Relaxed crystal structures

Zr2Fe (I4/mcm), no spin, relaxed in r2SCAN:
{"group": "I4/mcm", "cell": {"a": 6.226, "c": 5.746}, "sites": [["Zr", "8h", 0.1809, 0.6809, 0], ["Fe", "4a", 0, 0, 0.25]]}

Zr2Fe (I4/mcm), relaxed in PBEsol:
{"group": "I4/mcm", "cell": {"a": 6.179, "c": 5.643}, "sites": [["Zr", "8h", 0.179, 0.679, 0], ["Fe", "4a", 0, 0, 0.25]]}

Zr2Sn (I4/mmm), relaxed in r2SCAN:
{"group": "I4/mmm", "cell": {"a": 4.117, "c": 16.176}, "sites": [["Zr", "4c", 0, 0.5, 0], ["Zr", "4e", 0, 0, 0.178], ["Sn", "4e", 0, 0, 0.3604]]}
